Relaxed surfaces of Cd2Sn3O8 (C2/m)

Miller indices refer to the conventional cell with roughly a = 11.2 Å, b = 6.3 Å, c = 5.3 Å, beta = 110.5°. A slab's termination, or an adsorbate's site, needn't be the most stable one. Unless it was free, the lattice is the bulk crystal's, which may come from another functional.

A (100) slab (6 Cd, 24 O and 9 Sn atoms), relaxed in r2SCAN:
39
Lattice="5.3772 0 0 0 6.3099 0 0 0 29.2513" pbc="T T F"
Cd 0.996 0 7.837
O 3.065 0 8.222
O 0.035 1.777 8.3
O 0.035 4.533 8.3
O 2.788 3.155 8.398
Sn 3.715 1.548 9.405
Sn 1.015 3.155 9.43
Sn 3.715 4.762 9.405
O 4.489 0 10.497
O 4.585 3.155 10.497
O 2.004 1.723 10.577
O 2.004 4.587 10.577
Cd 0.977 0 11.681
Cd 2.711 3.155 12.376
O 1.703 1.403 13.462
O 4.599 3.155 13.519
O 1.703 4.907 13.462
O 4.494 0 13.575
Sn 2.689 0 14.626
Sn 0 1.637 14.626
Sn 0 4.673 14.626
O 0.883 0 15.676
O 0.779 3.155 15.733
O 3.674 1.403 15.79
O 3.674 4.907 15.79
Cd 2.666 3.155 16.875
Cd 4.4 0 17.57
O 3.373 1.723 18.674
O 3.373 4.587 18.674
O 0.888 0 18.754
O 0.792 3.155 18.754
Sn 1.662 1.548 19.846
Sn 4.362 3.155 19.822
Sn 1.662 4.762 19.846
O 2.589 3.155 20.853
O 2.312 0 21.03
O 5.342 1.777 20.951
O 5.342 4.533 20.951
Cd 4.382 0 21.415
